Relaxed structures: I4/mcm CuAl2(110) on Pm-3m YB6(111)

4 cells of CuAl2(110) on 3 of YB6(111), with [1-11] along [1-21]; the film is strained by +4.4% and +2.3% in the plane and −2.8% along its normal. The learned potential PET-MAD placed the film on the substrate, for up to three pairs of terminations. DFT then relaxed up to 6 Å on each side of the interface, with the rest of the substrate held and the rest of the film rigid, and the same atoms of each slab alone.

The interface (48 Al, 90 B, 24 Cu and 15 Y atoms), relaxed in r2SCAN+rVV10:
177
Lattice="0 10.0083 0 -8.6675 -5.0042 0 0 0 35.84" pbc="T T F"
B -5.773 -0.926 6.753
B -6.577 0.457 6.756
B -4.974 0.461 6.75
B -0.799 0.457 6.756
B -8.662 4.079 6.753
B -2.884 4.079 6.753
B -7.863 5.465 6.75
B -3.688 5.461 6.756
B -2.085 5.465 6.75
Y -2.898 -1.667 7.339
Y -5.788 3.337 7.339
Y -0.009 3.337 7.339
B -6.632 -3.829 7.48
B -5.775 -2.352 7.479
B -7.81 1.173 7.481
B -3.743 1.175 7.48
B -2.031 1.173 7.481
B -8.664 2.652 7.479
B -2.886 2.652 7.479
B -4.92 6.177 7.481
B -0.854 6.179 7.48
B -6.638 -2.839 8.934
B -2.89 0.673 8.936
B -7.806 2.163 8.936
B -3.749 2.165 8.934
B -2.028 2.163 8.936
B -5.779 5.677 8.936
B -0.001 5.677 8.936
B -4.917 7.167 8.936
B -0.86 7.169 8.934
Y -8.665 -5.003 9.433
Y -5.776 0.001 9.433
Y -2.887 5.005 9.433
B -7.789 -2.175 9.872
B -3.769 -2.176 9.874
B -2.891 -0.655 9.874
B -6.658 2.829 9.874
B -4.9 2.829 9.872
B -0.88 2.829 9.874
B -5.78 4.349 9.874
B -0.002 4.349 9.874
B -2.011 7.834 9.872
B -7.8 -1.168 11.282
B -3.756 -1.168 11.283
B -5.778 2.334 11.283
B 0.001 2.334 11.283
B -6.645 3.837 11.283
B -4.91 3.836 11.282
B -0.866 3.837 11.283
B -2.888 7.338 11.283
B -2.021 8.84 11.282
Y -5.778 -3.336 11.737
Y -2.889 1.668 11.737
Y 0 6.672 11.737
B -8.652 -3.996 12.239
B -6.652 -0.521 12.245
B -4.915 -0.515 12.24
B -0.863 -0.499 12.23
B -5.786 0.998 12.236
B -7.786 4.505 12.237
B -3.764 4.51 12.232
B -2.017 4.516 12.229
B -2.897 6.018 12.242
B -2.88 3.987 13.632
B -5.776 -1.021 13.682
B -6.664 0.494 13.663
B -4.911 0.495 13.655
B -0.855 0.497 13.657
B -8.66 3.991 13.652
B -7.774 5.505 13.672
B -3.764 5.499 13.671
B -2.023 5.511 13.659
Y -8.592 -1.716 14.447
Y -5.789 3.369 14.426
Y -2.902 -1.656 14.564
B -7.814 1.157 14.633
B -3.758 1.159 14.606
B -1.997 1.151 14.626
B -2.872 2.658 14.583
B -0.012 7.681 14.63
B -5.76 -2.335 14.686
B -6.63 6.155 14.674
B -4.89 6.153 14.68
B -0.904 6.18 14.658
B -2.879 0.647 16.044
B -7.765 2.17 16.044
B -3.778 2.171 16.009
B -1.999 2.201 16.036
B -6.641 -2.837 16.126
B -5.753 5.637 16.128
B -0.035 5.656 16.072
B -4.873 7.161 16.129
B -0.882 7.236 16.09
Y -2.782 4.837 16.246
Y -5.808 0.18 16.288
Y -0.074 9.96 16.252
B -7.843 -2.144 17.07
B -2.914 -0.599 17.135
B -4.882 2.73 17.111
B -6.609 2.771 17.053
B -0.883 2.878 17.052
B -5.749 4.245 17.072
B -3.702 7.86 17.133
B -0.043 4.382 17.155
B -1.942 7.943 17.188
Al -8.497 1.568 18.443
Al -3.111 1.552 18.458
Al -8.475 -3.427 18.768
Al -4.471 -1.016 18.806
Al -7.157 -0.939 18.806
Al -4.337 4.149 18.792
Al -7.161 4.262 18.784
Al -3.023 6.609 18.775
Al -1.389 9.075 19.407
Al -1.434 4.082 19.602
Al -5.789 1.534 20.072
Al -5.829 6.541 20.4
Cu -1.507 1.558 20.527
Cu -7.976 2.813 20.601
Cu -1.384 6.528 20.574
Cu -3.618 0.338 20.657
Cu -8.047 -2.138 20.758
Cu -5.764 3.996 20.773
Cu -3.603 5.35 20.79
Cu -5.78 -0.99 20.865
Al -3.429 7.902 21.333
Al -8.001 0.322 21.388
Al -3.529 2.832 21.374
Al -8.138 5.245 21.429
Al -2.173 0.232 22.724
Al -0.789 7.832 22.716
Al -6.575 -2.319 22.822
Al -5.093 0.395 22.788
Al -6.539 2.714 22.764
Al -0.849 2.839 22.75
Al -2.115 5.246 22.754
Al -5.137 5.331 22.816
Al -7.99 0.279 24.103
Al -3.656 2.781 24.103
Al -7.99 5.283 24.103
Al -3.656 7.785 24.103
Cu -7.988 -2.221 24.797
Cu -5.822 -0.97 24.797
Cu -3.655 0.281 24.797
Cu -1.488 1.532 24.797
Cu -7.988 2.783 24.797
Cu -5.822 4.034 24.797
Cu -3.655 5.285 24.797
Cu -1.488 6.536 24.797
Al -5.822 1.531 25.482
Al -1.489 4.033 25.482
Al -5.822 6.535 25.482
Al -1.489 9.037 25.482
Al -4.364 -1.003 26.823
Al -7.288 -0.938 26.822
Al -0.03 1.499 26.823
Al -2.954 1.564 26.822
Al -4.364 4.001 26.823
Al -7.288 4.066 26.822
Al -0.03 6.503 26.823
Al -2.954 6.568 26.822
Al -5.822 1.53 28.253
Al -1.488 4.032 28.253
Al -5.822 6.534 28.253
Al -1.488 9.036 28.253
Cu -7.987 -2.223 28.89
Cu -5.823 -0.972 28.889
Cu -3.653 0.279 28.89
Cu -1.489 1.531 28.889
Cu -7.987 2.781 28.89
Cu -5.823 4.033 28.889
Cu -3.653 5.283 28.89
Cu -1.489 6.535 28.889
Al -7.99 0.281 29.237
Al -3.656 2.783 29.237
Al -7.99 5.285 29.237
Al -3.656 7.787 29.237

The strained slab of I4/mcm CuAl2(110) alone (48 Al and 24 Cu atoms), relaxed in r2SCAN+rVV10:
72
Lattice="0 10.0083 0 -8.6675 -5.0042 0 0 0 24" pbc="T T F"
Al -4.407 -0.975 6.685
Al -7.441 -0.91 6.686
Al -0.073 1.527 6.685
Al -3.107 1.592 6.686
Al -4.407 4.029 6.685
Al -7.441 4.094 6.686
Al -0.073 6.531 6.685
Al -3.107 6.596 6.686
Al -5.923 1.559 8.151
Al -1.59 4.061 8.151
Al -5.923 6.564 8.151
Al -1.59 9.066 8.151
Cu -5.923 -0.943 8.744
Cu -1.59 1.559 8.744
Cu -5.923 4.061 8.744
Cu -1.59 6.563 8.744
Cu -8.09 -2.194 8.77
Cu -3.756 0.308 8.77
Cu -8.09 2.81 8.77
Cu -3.756 5.312 8.77
Al -8.09 0.308 9.43
Al -3.756 2.811 9.43
Al -8.09 5.313 9.43
Al -3.756 7.815 9.43
Al -6.608 -2.245 10.82
Al -2.274 0.257 10.82
Al -5.237 0.357 10.821
Al -6.608 2.76 10.82
Al -0.904 2.859 10.821
Al -2.274 5.262 10.82
Al -5.237 5.361 10.821
Al -0.904 7.863 10.821
Al -8.09 0.305 12.159
Al -3.756 2.807 12.159
Al -8.09 5.309 12.159
Al -3.756 7.811 12.159
Cu -8.088 -2.196 12.853
Cu -5.922 -0.945 12.853
Cu -3.755 0.306 12.853
Cu -1.588 1.558 12.853
Cu -8.088 2.809 12.853
Cu -5.922 4.06 12.853
Cu -3.755 5.311 12.853
Cu -1.588 6.562 12.853
Al -5.923 1.557 13.538
Al -1.589 4.059 13.538
Al -5.923 6.561 13.538
Al -1.589 9.063 13.538
Al -4.464 -0.977 14.879
Al -7.388 -0.912 14.878
Al -0.13 1.525 14.879
Al -3.054 1.59 14.878
Al -4.464 4.027 14.879
Al -7.388 4.092 14.878
Al -0.13 6.529 14.879
Al -3.054 6.594 14.878
Al -5.922 1.555 16.309
Al -1.588 4.058 16.309
Al -5.922 6.56 16.309
Al -1.588 9.062 16.309
Cu -8.087 -2.197 16.945
Cu -5.923 -0.946 16.945
Cu -3.753 0.305 16.945
Cu -1.589 1.556 16.945
Cu -8.087 2.807 16.945
Cu -5.923 4.058 16.945
Cu -3.753 5.309 16.945
Cu -1.589 6.561 16.945
Al -8.09 0.307 17.293
Al -3.756 2.809 17.293
Al -8.09 5.311 17.293
Al -3.756 7.813 17.293

The interface (48 Al, 90 B, 24 Cu and 15 Y atoms), relaxed in r2SCAN+rVV10:
177
Lattice="0 10.0083 0 -8.6675 -5.0042 0 0 0 35.84" pbc="T T F"
B -5.773 -0.926 6.708
B -6.577 0.457 6.711
B -4.974 0.461 6.705
B -0.799 0.457 6.711
B -8.662 4.079 6.708
B -2.884 4.079 6.708
B -7.863 5.465 6.705
B -3.688 5.461 6.711
B -2.085 5.465 6.705
Y -2.898 -1.667 7.293
Y -5.788 3.337 7.293
Y -0.009 3.337 7.293
B -6.632 -3.829 7.434
B -5.775 -2.352 7.434
B -7.81 1.173 7.436
B -3.743 1.175 7.434
B -2.031 1.173 7.436
B -8.664 2.652 7.434
B -2.886 2.652 7.434
B -4.92 6.177 7.436
B -0.854 6.179 7.434
B -6.638 -2.839 8.889
B -2.89 0.673 8.891
B -7.806 2.163 8.891
B -3.749 2.165 8.889
B -2.028 2.163 8.891
B -5.779 5.677 8.891
B -0.001 5.677 8.891
B -4.917 7.167 8.891
B -0.86 7.169 8.889
Y -8.665 -5.003 9.387
Y -5.776 0.001 9.387
Y -2.887 5.005 9.387
B -7.789 -2.175 9.827
B -3.769 -2.176 9.828
B -2.891 -0.655 9.828
B -6.658 2.829 9.828
B -4.9 2.829 9.827
B -0.88 2.829 9.828
B -5.78 4.349 9.828
B -0.002 4.349 9.828
B -2.011 7.834 9.827
B -7.8 -1.168 11.237
B -3.756 -1.168 11.237
B -5.778 2.334 11.238
B 0.001 2.334 11.238
B -6.645 3.837 11.237
B -4.91 3.836 11.237
B -0.866 3.837 11.237
B -2.888 7.338 11.238
B -2.021 8.84 11.237
Y -5.778 -3.336 11.692
Y -2.889 1.668 11.692
Y 0 6.672 11.692
B -8.658 -3.999 12.176
B -6.658 -0.507 12.189
B -4.92 -0.509 12.188
B -5.789 1.001 12.19
B -7.793 4.502 12.18
B -3.758 4.507 12.175
B -2.014 4.507 12.176
B -2.889 6.01 12.181
B -0.864 9.505 12.174
B -5.793 -1.021 13.612
B -6.665 0.493 13.619
B -4.93 0.484 13.612
B -0.871 0.501 13.587
B -8.659 3.996 13.593
B -2.889 3.989 13.582
B -7.784 5.506 13.6
B -3.752 5.505 13.601
B -2.008 5.507 13.6
Y -8.655 -1.643 14.18
Y -2.971 -1.625 14.346
Y -5.807 3.255 14.34
B -2.037 1.148 14.53
B -2.912 2.652 14.526
B -5.777 -2.345 14.576
B -3.782 1.14 14.554
B -7.809 1.167 14.582
B -8.665 2.689 14.574
B -6.625 6.137 14.582
B -4.888 6.162 14.577
B -0.884 6.197 14.58
B -2.021 2.166 15.948
B -6.644 -2.853 16.006
B -2.916 0.648 15.977
B -3.785 2.149 15.97
B -7.795 2.202 16.018
B -5.725 5.647 16.036
B -0.016 5.689 16.018
B -4.884 7.173 16.015
B -0.875 7.227 16.031
Y -0.057 0.174 16.18
Y -2.771 4.832 16.176
Y -5.98 -0.121 16.652
B -0.836 2.856 16.811
B -7.846 -2.244 16.97
B -2.907 -0.621 17.036
B -4.883 2.797 17.017
B -6.635 2.876 16.999
B -5.65 4.283 16.979
B -0.093 4.338 16.979
B -3.734 7.846 17.003
B -2.02 7.958 16.99
Al -3.583 1.274 18.428
Al -7.861 3.733 18.725
Al -3.569 6.345 18.712
Cu -1.489 -0.255 18.788
Cu -3.849 3.844 18.791
Cu -8.065 -3.717 18.887
Al -7.934 -1.25 18.927
Cu -3.814 -1.169 18.908
Cu -5.811 2.307 18.905
Cu -1.476 4.869 18.88
Cu -5.84 -2.47 19.077
Cu -7.954 1.178 19.074
Al -1.596 2.401 19.756
Al -5.812 5.131 19.825
Al -1.358 7.406 19.828
Al -5.77 0.011 19.905
Al -2.939 0.001 20.987
Al -0.096 -0.032 21.001
Al -4.367 2.458 20.992
Al -2.942 4.946 21.003
Al -7.294 -2.55 21.117
Al -7.26 2.526 21.079
Al -0.091 4.966 21.12
Al -4.311 7.454 21.073
Al -1.504 2.48 22.442
Al -5.82 -0.019 22.515
Al -5.817 4.983 22.489
Al -1.483 7.482 22.478
Cu -7.998 -3.799 23.107
Cu -5.814 -2.522 23.125
Cu -3.637 -1.269 23.082
Cu -1.498 -0.014 23.095
Cu -7.984 1.232 23.126
Cu -5.814 2.498 23.088
Cu -3.654 3.713 23.089
Cu -1.513 4.984 23.114
Al -7.987 -1.274 23.808
Al -3.653 1.227 23.808
Al -7.987 3.73 23.808
Al -3.653 6.232 23.808
Al -5.135 -1.212 25.145
Al -6.512 1.173 25.146
Al -0.801 1.29 25.145
Al -2.179 3.675 25.146
Al -5.135 3.792 25.145
Al -6.512 6.177 25.146
Al -0.801 6.294 25.145
Al -2.179 8.679 25.146
Al -7.993 -1.272 26.524
Al -3.659 1.23 26.524
Al -7.993 3.733 26.524
Al -3.659 6.235 26.524
Cu -7.989 -3.772 27.2
Cu -5.822 -2.521 27.199
Cu -3.655 -1.27 27.2
Cu -1.488 -0.019 27.199
Cu -7.989 1.232 27.2
Cu -5.822 2.483 27.199
Cu -3.655 3.734 27.2
Cu -1.488 4.985 27.199
Al -5.823 -0.02 27.818
Al -1.49 2.482 27.818
Al -5.823 4.984 27.818
Al -1.49 7.486 27.818
Al -7.299 -2.463 29.261
Al -2.965 0.039 29.261
Al -4.347 2.425 29.262
Al -7.299 2.541 29.261
Al -0.013 4.927 29.262
Al -2.965 5.043 29.261
Al -4.347 7.429 29.262
Al -0.013 9.931 29.262

The strained slab of I4/mcm CuAl2(110) alone (48 Al and 24 Cu atoms), relaxed in r2SCAN+rVV10:
72
Lattice="0 10.0083 0 -8.6675 -5.0042 0 0 0 24" pbc="T T F"
Al -8.03 -1.306 6.664
Al -3.696 1.196 6.664
Al -8.03 3.698 6.664
Al -3.696 6.2 6.664
Cu -5.863 -2.557 7.048
Cu -1.53 -0.055 7.048
Cu -5.863 2.447 7.048
Cu -1.53 4.949 7.049
Cu -8.03 -3.809 7.055
Cu -3.696 -1.306 7.055
Cu -8.03 1.196 7.055
Cu -3.696 3.698 7.056
Al -5.863 -0.055 7.671
Al -1.529 2.447 7.671
Al -5.863 4.949 7.671
Al -1.529 7.451 7.671
Al -7.331 -2.527 9.11
Al -2.997 -0.024 9.11
Al -4.397 2.416 9.111
Al -7.331 2.478 9.11
Al -0.063 4.918 9.111
Al -2.998 4.981 9.111
Al -4.398 7.421 9.11
Al -0.064 9.922 9.11
Al -5.865 -0.054 10.44
Al -1.531 2.447 10.441
Al -5.864 4.95 10.44
Al -1.531 7.452 10.441
Cu -8.031 -3.808 11.149
Cu -5.864 -2.557 11.143
Cu -3.698 -1.306 11.149
Cu -1.53 -0.055 11.143
Cu -8.031 1.196 11.149
Cu -5.864 2.447 11.143
Cu -3.697 3.698 11.149
Cu -1.53 4.949 11.143
Al -8.03 -1.307 11.837
Al -3.697 1.195 11.837
Al -8.03 3.697 11.837
Al -3.697 6.199 11.837
Al -5.178 -1.245 13.174
Al -6.556 1.141 13.175
Al -0.844 1.257 13.174
Al -2.222 3.643 13.175
Al -5.178 3.759 13.174
Al -6.556 6.145 13.175
Al -0.844 6.261 13.174
Al -2.222 8.647 13.175
Al -8.036 -1.304 14.553
Al -3.703 1.198 14.553
Al -8.036 3.7 14.553
Al -3.703 6.202 14.553
Cu -8.032 -3.804 15.229
Cu -5.865 -2.553 15.228
Cu -3.698 -1.302 15.229
Cu -1.531 -0.051 15.228
Cu -8.032 1.2 15.229
Cu -5.865 2.451 15.228
Cu -3.698 3.702 15.229
Cu -1.531 4.953 15.228
Al -5.867 -0.053 15.847
Al -1.533 2.45 15.847
Al -5.867 4.952 15.847
Al -1.533 7.454 15.847
Al -7.342 -2.495 17.29
Al -3.008 0.007 17.29
Al -4.39 2.392 17.291
Al -7.342 2.509 17.29
Al -0.057 4.894 17.291
Al -3.008 5.011 17.29
Al -4.39 7.397 17.291
Al -0.057 9.899 17.291
